Relaxed structures from a DFT study of interstitial H in a stack of orthorhombic Hf0.5Zr0.5O2 between TiN(111) electrodes with 5.6 more O per nm²

They can include metastable forms and reference structures, such as a clean host or a free molecule. Learned potentials proposed many of the starting structures, and made any amorphous part.

A periodic cell (HHf36N60O162Ti80Zr36), relaxed in r2SCAN:
375
Lattice="15.1531 0 0 0 10.5307 0 -0.4786 1.3889 25.1728" pbc="T T T"
Ti 1.731 2.5 0.033
Ti 7.707 2.488 0.019
Ti 4.676 2.579 0.017
Ti 9.365 5.183 0.026
Ti 1.692 7.785 0.048
Ti 4.654 7.84 0.015
Ti 7.703 7.793 0.022
Ti 9.196 10.344 0.043
Ti 3.223 5.119 0.073
Ti 12.237 5.232 0.055
Ti 3.168 10.368 0.053
N 12.26 3.449 1.031
N 1.669 0.776 1.136
N 4.694 0.789 1.119
N 7.707 0.779 1.13
N 10.726 0.776 1.091
N 13.779 0.834 1.055
N 0.193 3.438 1.084
N 6.207 3.435 1.107
N 9.192 3.411 1.134
N 1.66 6.031 1.123
N 7.743 6.022 1.108
N 4.696 6.073 1.146
N 13.78 6.069 1.132
N 9.259 8.613 1.123
N 0.13 8.699 1.07
N 6.192 8.703 1.121
N 12.268 8.704 1.059
N 3.198 3.402 1.176
N 3.177 8.662 1.175
N 10.74 6.038 1.292
Ti 9.236 1.639 2.297
Ti 0.122 1.66 2.281
Ti 3.17 1.666 2.306
Ti 6.215 1.673 2.311
Ti 12.28 1.683 2.252
Ti 1.675 4.291 2.305
Ti 4.711 4.293 2.335
Ti 7.704 4.29 2.309
Ti 10.732 4.262 2.313
Ti 13.805 4.311 2.268
Ti 0.122 6.939 2.306
Ti 3.199 6.941 2.326
Ti 6.198 6.934 2.311
Ti 12.281 6.942 2.308
Ti 4.692 9.545 2.327
Ti 1.675 9.574 2.305
Ti 7.699 9.58 2.318
Ti 10.742 9.557 2.292
Ti 13.793 9.601 2.258
Ti 9.197 6.954 2.364
N 1.655 2.549 3.541
N 10.749 2.537 3.536
N 13.781 2.555 3.516
N 0.143 5.185 3.536
N 12.28 5.179 3.541
N 1.647 7.813 3.539
N 13.782 7.828 3.529
N 0.139 10.452 3.531
N 12.271 10.457 3.511
N 4.699 2.532 3.567
N 7.721 2.525 3.57
N 3.18 5.177 3.562
N 6.206 5.16 3.573
N 9.221 5.156 3.571
N 4.697 7.804 3.578
N 7.719 7.794 3.579
N 10.756 7.814 3.551
N 3.178 10.443 3.561
N 6.199 10.428 3.568
N 9.228 10.422 3.556
Ti 1.648 0.808 4.781
Ti 4.696 0.785 4.809
Ti 7.701 0.753 4.822
Ti 10.747 0.793 4.775
Ti 13.784 0.795 4.775
Ti 0.133 3.426 4.78
Ti 3.178 3.421 4.81
Ti 6.22 3.377 4.835
Ti 9.23 3.418 4.812
Ti 12.28 3.436 4.766
Ti 7.696 6.013 4.836
Ti 1.649 6.07 4.786
Ti 4.694 6.052 4.811
Ti 10.746 6.051 4.8
Ti 13.795 6.056 4.802
Ti 6.231 8.64 4.826
Ti 0.129 8.695 4.776
Ti 3.168 8.688 4.812
Ti 9.245 8.687 4.808
Ti 12.28 8.71 4.767
N 3.17 1.691 5.949
N 10.751 4.324 5.939
N 10.755 9.598 5.936
N 6.198 1.62 6.027
N 9.247 1.644 5.986
N 0.148 1.678 5.974
N 12.271 1.693 5.952
N 7.723 4.242 6.046
N 1.653 4.318 5.959
N 4.68 4.274 6
N 13.772 4.314 5.979
N 0.153 6.948 5.983
N 6.195 6.883 6.037
N 9.246 6.912 5.992
N 3.174 6.956 5.952
N 12.275 6.958 5.961
N 4.683 9.538 5.994
N 7.725 9.514 6.047
N 1.651 9.587 5.966
N 13.778 9.584 5.97
Ti 10.777 2.603 7.038
Ti 12.211 5.196 7.039
Ti 10.782 7.874 7.044
Ti 12.221 10.466 7.029
Ti 7.728 2.445 7.11
Ti 4.662 2.525 7.102
Ti 1.698 2.567 7.05
Ti 13.784 2.569 7.058
Ti 6.189 5.107 7.105
Ti 0.157 5.19 7.066
Ti 3.147 5.234 7.054
Ti 9.261 5.171 7.096
Ti 7.732 7.719 7.112
Ti 1.703 7.829 7.052
Ti 4.664 7.802 7.101
Ti 13.782 7.842 7.058
Ti 6.182 10.382 7.108
Ti 9.265 10.434 7.088
Ti 0.153 10.462 7.06
Ti 3.155 10.502 7.056
O 1.633 0.848 8.341
O 10.754 0.859 8.267
O 3.169 3.493 8.286
O 12.296 3.485 8.333
O 1.637 6.112 8.347
O 10.749 6.143 8.283
O 3.172 8.758 8.287
O 12.307 8.768 8.31
O 4.562 0.635 8.536
O 7.551 0.628 8.53
O 13.973 0.808 8.528
O 6.356 3.239 8.527
O 9.362 3.267 8.521
O -0.03 3.434 8.527
O 4.557 5.902 8.527
O 7.544 5.884 8.517
O 13.984 6.073 8.539
O 6.364 8.52 8.538
O 9.362 8.527 8.515
O -0.039 8.704 8.542
Hf 0.469 1.776 9.787
Hf 13.463 4.414 9.78
Hf 0.464 7.036 9.794
Hf 13.466 9.672 9.774
Hf 5.873 1.556 9.893
Hf 8.035 4.186 9.872
Hf 5.858 6.816 9.889
Hf 8.018 9.456 9.855
Hf 10.617 1.946 9.997
Hf 3.296 4.581 10.021
Hf 10.583 7.193 10.026
Hf 3.306 9.844 10.023
O 12.08 5.786 10.608
O 12.09 11.078 10.621
O 1.84 3.177 10.65
O 9.247 5.739 10.717
O 1.841 8.443 10.652
O 9.309 11.061 10.745
O 4.601 3.132 10.778
O 4.613 8.408 10.786
O 12.018 8.523 10.819
O 1.911 0.633 10.873
O 7.217 2.59 10.941
O 12.022 3.252 10.856
O 6.65 5.19 10.898
O 1.9 5.895 10.878
O 7.219 7.83 10.938
O 6.707 10.487 10.951
O 14.513 3.181 11.135
O 14.506 8.438 11.148
O 14.574 11.069 11.134
O 9.484 3.292 11.249
O 14.564 5.815 11.159
O 9.436 8.63 11.19
O 4.445 0.665 11.259
O 4.428 5.938 11.256
Zr 13.046 1.908 12.143
Zr 3.073 2.112 12.092
Zr 10.858 4.688 12.084
Zr 3.075 7.38 12.097
Zr 10.854 10.009 12.053
Zr 0.896 4.551 12.18
Zr 13.04 7.197 12.156
Zr 0.904 9.818 12.172
O 10.665 6.806 12.261
Zr 8.44 1.679 12.408
Zr 5.467 4.329 12.421
Zr 8.456 7.009 12.414
Zr 5.455 9.615 12.445
O 1.651 3.06 13.442
O 11.825 3.193 13.4
O 12.402 5.63 13.368
O 2.124 5.847 13.441
O 7.074 5.764 13.411
O 1.648 8.333 13.448
O 6.893 8.389 13.436
O 11.903 8.534 13.409
O 12.293 10.977 13.411
O 2.109 11.105 13.448
O 6.869 3.118 13.455
O 7.022 11.02 13.457
O 4.315 2.66 13.694
O 4.331 7.933 13.694
O 9.603 10.532 13.657
O 9.653 5.2 13.753
O 14.197 2.435 13.879
O -0.192 5.056 13.933
O 14.2 7.692 13.877
O -0.24 10.351 13.882
O 9.215 2.568 14.069
O 4.707 5.238 14.089
O 9.206 7.863 14.115
O 4.679 10.509 14.111
Hf 10.907 1.594 14.609
Hf 10.933 6.864 14.558
Hf 0.717 1.559 14.708
Hf 5.817 1.631 14.741
Hf 3.024 4.235 14.662
Hf 8.099 4.24 14.717
Hf 13.255 4.177 14.665
Hf 0.721 6.824 14.706
Hf 5.845 6.885 14.721
Hf 3.012 9.496 14.678
Hf 8.094 9.53 14.725
Hf 13.248 9.485 14.682
O 12.191 5.598 15.839
O 11.856 2.952 15.897
O 11.845 8.224 15.886
O 12.188 10.854 15.915
O 1.747 2.945 15.961
O 6.783 2.995 16.002
O 2.097 5.581 15.975
O 7.13 5.623 15.961
O 1.753 8.205 15.972
O 6.793 8.264 15.99
O 2.078 10.844 15.985
O 7.123 10.897 15.984
O 9.829 6.345 16.32
O -0.303 1.03 16.447
O 9.811 1.064 16.357
O 4.12 3.699 16.397
O -0.288 6.302 16.447
O 14.25 8.949 16.425
O 4.118 8.969 16.409
O 4.775 1.119 16.515
O 9.145 3.728 16.455
O 14.227 3.68 16.452
O 4.784 6.388 16.485
O 9.138 9.023 16.475
Zr 10.83 4.591 17.145
Zr 8.188 1.944 17.242
Zr 13.197 1.925 17.213
Zr 8.222 7.203 17.235
Zr 13.204 7.21 17.172
Zr 10.812 9.847 17.213
Zr 3.11 1.954 17.288
Zr 0.724 4.566 17.265
Zr 5.745 4.589 17.267
Zr 3.124 7.212 17.279
Zr 0.718 9.832 17.298
Zr 5.751 9.847 17.269
O 12.19 5.855 18.398
O 11.854 8.486 18.443
O 11.826 3.222 18.453
O 7.126 5.906 18.514
O 12.178 11.129 18.511
O 7.135 11.157 18.53
O 1.756 3.265 18.575
O 6.806 3.272 18.575
O 2.075 5.891 18.568
O 1.774 8.531 18.586
O 6.795 8.531 18.585
O 2.069 11.167 18.584
O 9.771 5.2 18.842
O 14.252 2.535 18.933
O 9.213 7.828 18.94
O 14.257 7.844 18.905
O 9.198 2.548 18.96
O 4.147 2.588 19.021
O -0.32 5.196 18.972
O 4.704 5.204 18.982
O 4.16 7.852 19.009
O 9.79 10.448 18.957
O -0.315 10.456 19.015
O 4.718 10.47 18.997
Hf 13.155 4.273 19.692
Hf 10.891 6.902 19.706
Hf 13.162 9.52 19.748
Hf 0.698 1.672 19.821
Hf 5.809 1.663 19.773
Hf 10.844 1.665 19.756
Hf 3.083 4.297 19.848
Hf 8.212 4.303 19.775
Hf 0.686 6.931 19.775
Hf 5.815 6.93 19.777
Hf 3.127 9.546 19.847
Hf 8.179 9.527 19.81
O 12.155 5.597 20.906
O 11.831 2.98 21.028
O 11.825 8.246 20.989
O 7.094 5.568 21.054
O 7.11 10.846 21.076
O 12.207 10.937 21.108
O 1.695 2.972 21.168
O 6.747 2.975 21.183
O 2.058 5.621 21.168
O 1.687 8.245 21.183
O 6.787 8.204 21.207
O 2.116 10.867 21.173
O 14.202 3.641 21.345
O 9.705 6.231 21.257
O 9.214 3.601 21.414
O -0.363 6.345 21.405
O 4.711 6.269 21.402
O 14.185 8.955 21.39
O 4.745 11.544 21.428
O 9.727 11.521 21.383
O 4.105 3.631 21.544
O 9.22 8.848 21.456
O -0.309 11.545 21.52
O 4.128 8.868 21.551
Zr 8.187 1.922 22.23
Zr 10.81 9.827 22.196
Zr 3.145 1.918 22.27
Zr 13.266 2.057 22.326
Zr 10.831 4.674 22.271
Zr 8.202 7.037 22.295
Zr 3.128 7.101 22.32
Zr 0.601 9.792 22.263
Zr 0.45 4.706 22.368
Zr 5.691 4.668 22.376
Zr 5.695 9.905 22.389
Zr 13.249 7.266 22.515
O 11.771 6.167 23.323
O 12.027 8.88 23.55
O 14.091 5.495 23.636
O 11.831 3.185 23.728
O 9.466 5.302 23.714
O 6.936 5.818 23.704
O -0.288 3.025 23.83
O -0.251 8.384 23.814
O 7.152 11.01 23.777
O 5.716 3.187 23.903
O 1.466 5.691 23.912
O 4.201 5.708 23.863
O 8.511 8.242 23.94
O 5.678 8.477 23.936
O 1.22 10.904 23.93
O 4.21 10.954 23.872
O 13.333 11.203 23.889
O 8.665 2.825 23.984
O 2.728 2.963 23.985
O 2.706 8.269 23.977
O 10.23 10.842 23.965
H 10.417 7.402 24.326
Ti 13.383 3.981 25.09
Ti -0.35 6.617 25.12
Ti 10.299 9.062 25.132
Ti 13.287 9.162 25.095
Ti -0.298 11.885 25.142
Ti 11.766 11.867 25.147
Ti 10.177 3.93 25.158
Ti 5.69 6.599 25.165
Ti 5.721 11.852 25.158

A periodic cell (HHf36N60O162Ti80Zr36), relaxed in r2SCAN:
375
Lattice="15.1531 0 0 0 10.5307 0 -0.4786 1.3889 25.1728" pbc="T T T"
Ti 1.686 2.492 0.05
Ti 7.677 2.502 0.011
Ti 4.65 2.573 0.011
Ti 9.261 5.132 0.031
Ti 4.655 7.848 0.015
Ti 7.711 7.797 0.006
Ti 9.216 10.355 0.04
Ti 3.154 5.128 0.068
Ti 1.67 7.771 0.054
Ti 3.156 10.385 0.059
N 10.771 6.006 1.044
N 13.765 6.052 1.037
N 4.681 0.792 1.121
N 7.695 0.777 1.116
N 10.738 0.79 1.065
N 13.784 0.803 1.084
N 0.154 3.424 1.107
N 6.176 3.436 1.103
N 9.178 3.383 1.132
N 12.276 3.387 1.132
N 7.71 6.023 1.093
N 4.666 6.071 1.136
N 9.23 8.626 1.133
N 0.143 8.708 1.095
N 6.192 8.697 1.11
N 12.268 8.688 1.079
N 1.665 0.772 1.159
N 3.173 3.401 1.17
N 1.654 6.042 1.16
N 3.171 8.666 1.17
Ti 12.266 6.904 2.232
Ti 9.224 1.644 2.307
Ti 12.266 1.648 2.272
Ti 0.126 1.657 2.304
Ti 3.167 1.658 2.319
Ti 6.195 1.677 2.302
Ti 1.66 4.293 2.316
Ti 4.694 4.29 2.332
Ti 7.685 4.283 2.296
Ti 10.74 4.272 2.257
Ti 13.799 4.315 2.291
Ti 0.119 6.929 2.3
Ti 3.167 6.926 2.318
Ti 6.189 6.94 2.307
Ti 9.227 6.93 2.31
Ti 10.745 9.525 2.277
Ti 1.663 9.568 2.313
Ti 4.701 9.553 2.327
Ti 7.706 9.554 2.302
Ti 13.776 9.574 2.268
N 10.743 2.532 3.527
N 13.775 2.546 3.526
N 0.132 5.182 3.545
N 9.225 5.152 3.54
N 12.264 5.178 3.513
N 1.643 7.812 3.55
N 10.753 7.79 3.528
N 13.771 7.807 3.517
N 0.133 10.445 3.544
N 9.224 10.419 3.545
N 12.262 10.445 3.518
N 1.65 2.544 3.553
N 4.691 2.531 3.569
N 7.713 2.523 3.56
N 3.172 5.175 3.566
N 6.198 5.158 3.564
N 4.691 7.8 3.57
N 7.716 7.785 3.558
N 3.176 10.439 3.565
N 6.201 10.421 3.562
Ti 12.277 8.692 4.746
Ti 1.646 0.802 4.796
Ti 4.694 0.776 4.807
Ti 7.698 0.755 4.812
Ti 10.735 0.78 4.78
Ti 13.781 0.787 4.789
Ti 0.126 3.422 4.789
Ti 3.172 3.419 4.811
Ti 6.211 3.375 4.834
Ti 9.23 3.415 4.79
Ti 12.271 3.427 4.753
Ti 4.693 6.046 4.808
Ti 7.703 6.016 4.808
Ti 10.743 6.046 4.778
Ti 1.641 6.066 4.792
Ti 13.778 6.054 4.789
Ti 6.215 8.639 4.83
Ti 0.129 8.689 4.778
Ti 3.17 8.685 4.811
Ti 9.232 8.676 4.788
N 12.265 1.69 5.948
N 10.743 4.321 5.937
N 12.267 6.952 5.948
N 10.748 9.584 5.931
N 6.194 1.614 6.027
N 9.243 1.645 5.968
N 0.143 1.67 5.982
N 3.17 1.688 5.96
N 7.722 4.238 6.037
N 1.65 4.316 5.963
N 4.678 4.274 5.995
N 13.763 4.307 5.976
N 0.142 6.939 5.985
N 6.196 6.879 6.028
N 9.245 6.911 5.964
N 3.169 6.952 5.956
N 4.681 9.538 5.991
N 7.724 9.506 6.04
N 1.649 9.58 5.965
N 13.769 9.57 5.97
Ti 10.769 2.59 7.03
Ti 12.209 5.192 7.032
Ti 10.774 7.859 7.032
Ti 12.214 10.461 7.026
Ti 7.734 2.436 7.108
Ti 4.661 2.531 7.102
Ti 1.687 2.571 7.057
Ti 13.778 2.562 7.061
Ti 6.191 5.107 7.099
Ti 0.149 5.18 7.07
Ti 3.151 5.225 7.055
Ti 9.248 5.186 7.081
Ti 7.737 7.698 7.107
Ti 1.695 7.832 7.057
Ti 4.657 7.802 7.1
Ti 13.772 7.83 7.056
Ti 6.185 10.373 7.102
Ti 9.258 10.443 7.081
Ti 0.147 10.45 7.066
Ti 3.156 10.488 7.056
O 1.632 0.842 8.345
O 10.749 0.854 8.266
O 3.17 3.49 8.292
O 12.293 3.482 8.333
O 1.635 6.107 8.349
O 10.744 6.14 8.277
O 3.171 8.753 8.294
O 12.303 8.762 8.309
O 4.567 0.629 8.537
O 7.559 0.625 8.523
O 13.972 0.806 8.532
O 6.355 3.237 8.523
O 9.357 3.26 8.516
O -0.028 3.429 8.529
O 4.56 5.899 8.528
O 7.554 5.881 8.51
O 13.983 6.071 8.541
O 6.365 8.515 8.531
O 9.359 8.518 8.507
O -0.038 8.695 8.538
Hf 0.475 1.774 9.793
Hf 13.468 4.41 9.778
Hf 0.47 7.035 9.8
Hf 8.026 9.458 9.849
Hf 13.469 9.669 9.772
Hf 5.876 1.559 9.89
Hf 8.042 4.189 9.868
Hf 5.86 6.82 9.887
Hf 10.625 1.948 9.992
Hf 3.301 4.582 10.025
Hf 10.592 7.196 10.019
Hf 3.31 9.847 10.025
O 12.087 5.785 10.604
O 12.096 11.078 10.622
O 1.845 3.179 10.658
O 9.255 5.743 10.714
O 1.845 8.445 10.659
O 9.315 11.065 10.744
O 4.606 3.136 10.782
O 4.618 8.411 10.79
O 12.027 8.522 10.818
O 1.917 0.635 10.88
O 7.223 2.592 10.938
O 12.03 3.251 10.857
O 6.656 5.193 10.895
O 1.907 5.897 10.886
O 7.228 7.831 10.931
O 6.71 10.487 10.943
O 14.52 3.183 11.141
O 14.579 11.068 11.139
O 9.493 3.296 11.242
O 14.57 5.815 11.164
O 14.513 8.441 11.152
O 9.446 8.633 11.182
O 4.45 0.671 11.261
O 4.434 5.942 11.26
Zr 13.055 1.909 12.145
Zr 3.081 2.116 12.1
Zr 10.868 4.691 12.081
Zr 3.082 7.383 12.104
Zr 10.862 10.011 12.053
Zr 0.906 4.553 12.19
Zr 13.05 7.198 12.156
Zr 0.911 9.821 12.182
O 10.679 6.81 12.256
Zr 8.452 1.685 12.403
Zr 5.474 4.335 12.423
Zr 8.464 7.011 12.408
Zr 5.462 9.621 12.445
O 11.838 3.198 13.402
O 12.412 5.631 13.37
O 7.082 5.77 13.412
O 6.899 8.394 13.433
O 11.918 8.541 13.405
O 12.303 10.981 13.417
O 1.664 3.067 13.457
O 6.878 3.124 13.459
O 2.134 5.852 13.456
O 1.657 8.337 13.46
O 7.031 11.027 13.452
O 2.118 11.11 13.456
O 4.325 2.668 13.699
O 9.659 5.208 13.743
O 4.339 7.939 13.7
O 9.613 10.542 13.658
O 14.211 2.439 13.886
O -0.179 5.062 13.948
O 14.21 7.693 13.89
O -0.227 10.356 13.897
O 9.229 2.577 14.058
O 4.716 5.244 14.093
O 9.219 7.875 14.1
O 4.692 10.516 14.114
Hf 10.944 6.875 14.55
Hf 10.917 1.601 14.609
Hf 0.73 1.566 14.72
Hf 5.832 1.638 14.745
Hf 3.037 4.243 14.678
Hf 8.112 4.247 14.713
Hf 13.271 4.18 14.668
Hf 0.732 6.829 14.722
Hf 5.852 6.892 14.726
Hf 3.027 9.501 14.685
Hf 8.1 9.538 14.717
Hf 13.257 9.49 14.689
O 12.22 5.613 15.845
O 11.878 2.956 15.896
O 11.859 8.23 15.879
O 12.203 10.863 15.925
O 1.76 2.952 15.979
O 6.798 3.002 16.013
O 2.108 5.583 16
O 7.145 5.629 15.964
O 1.767 8.21 15.985
O 6.806 8.271 15.99
O 2.093 10.85 15.992
O 7.137 10.906 15.983
O 9.844 6.352 16.294
O 9.824 1.08 16.359
O 4.139 3.707 16.406
O 9.17 3.731 16.436
O 4.129 8.977 16.42
O 14.263 8.952 16.441
O -0.287 1.039 16.466
O 4.786 1.126 16.513
O 14.242 3.689 16.469
O -0.268 6.309 16.478
O 4.794 6.397 16.488
O 9.155 9.032 16.454
Zr 10.854 4.592 17.121
Zr 13.212 1.937 17.227
Zr 8.24 7.209 17.222
Zr 13.215 7.22 17.174
Zr 10.814 9.859 17.209
Zr 3.128 1.964 17.294
Zr 8.207 1.966 17.255
Zr 0.733 4.574 17.296
Zr 5.773 4.598 17.278
Zr 3.135 7.215 17.3
Zr 0.742 9.832 17.299
Zr 5.764 9.86 17.273
O 11.843 3.237 18.45
O 12.211 5.858 18.423
O 11.881 8.503 18.422
O 7.145 5.941 18.521
O 12.19 11.142 18.528
O 7.141 11.184 18.529
O 1.776 3.272 18.599
O 6.841 3.314 18.601
O 2.067 5.91 18.604
O 1.778 8.537 18.601
O 6.818 8.554 18.591
O 2.083 11.173 18.592
O 9.785 5.222 18.767
O 14.252 7.832 18.945
O 9.253 7.862 18.901
O 9.792 10.469 18.942
O 14.256 2.545 18.97
O 4.174 2.606 19.017
O 9.222 2.579 18.97
O -0.309 5.183 19.03
O 4.71 5.225 18.971
O 4.176 7.869 19.017
O -0.3 10.455 19.023
O 4.726 10.487 18.996
Hf 13.139 4.28 19.73
Hf 10.892 6.912 19.674
Hf 13.168 9.538 19.742
Hf 0.702 1.657 19.833
Hf 5.832 1.685 19.781
Hf 10.852 1.683 19.766
Hf 3.118 4.313 19.842
Hf 8.278 4.36 19.808
Hf 0.663 6.919 19.838
Hf 5.839 6.951 19.793
Hf 8.198 9.537 19.811
Hf 3.133 9.562 19.84
O 11.805 8.296 20.939
O 11.826 3.015 21.019
O 12.204 5.67 20.982
O 7.083 5.567 21.061
O 9.617 6.14 21.09
O 7.136 10.856 21.069
O 12.208 10.947 21.132
O 1.656 2.99 21.207
O 6.758 2.978 21.212
O 2.091 5.613 21.197
O 6.78 8.218 21.224
O 1.673 8.251 21.2
O 2.126 10.875 21.186
O 9.246 3.594 21.442
O 14.17 3.649 21.403
O 4.71 6.258 21.386
O 9.226 8.804 21.447
O 14.157 8.924 21.41
O 4.77 11.537 21.427
O 9.724 11.496 21.368
O 4.093 3.607 21.538
O -0.346 6.279 21.522
O 4.127 8.878 21.549
O -0.3 11.521 21.524
Zr 8.208 1.927 22.237
Zr 10.795 9.816 22.205
Zr 3.168 1.882 22.294
Zr 13.229 2.034 22.325
Zr 0.55 4.586 22.307
Zr 10.776 4.785 22.34
Zr 8.264 6.999 22.324
Zr 3.16 7.142 22.309
Zr 0.58 9.784 22.292
Zr 5.686 4.656 22.358
Zr 13.129 7.286 22.435
Zr 5.732 9.892 22.364
O 11.314 6.691 23.13
O 9.205 5.431 23.568
O 12.006 8.95 23.609
O 6.807 5.846 23.696
O 11.93 2.911 23.75
O -0.28 3.106 23.846
O -0.285 8.384 23.844
O 7.153 11.004 23.769
O 5.683 3.188 23.902
O 4.093 5.726 23.853
O 13.556 5.693 23.877
O 5.674 8.487 23.924
O 1.214 10.903 23.944
O 10.204 10.879 23.944
O 4.182 10.978 23.862
O 13.403 11.152 23.907
O 8.649 2.86 23.992
O 2.689 2.977 23.974
O 1.235 5.649 23.958
O 8.676 8.214 23.976
O 2.675 8.264 23.974
H 11.291 4.894 24.177
Ti 10.145 3.949 25.103
Ti 13.342 3.949 25.126
Ti 11.828 6.404 25.076
Ti 13.315 9.242 25.106
Ti 11.797 11.823 25.142
Ti -0.29 6.582 25.165
Ti 5.637 6.591 25.159
Ti 10.254 9.181 25.168
Ti 5.692 11.843 25.154
Ti -0.299 11.888 25.159
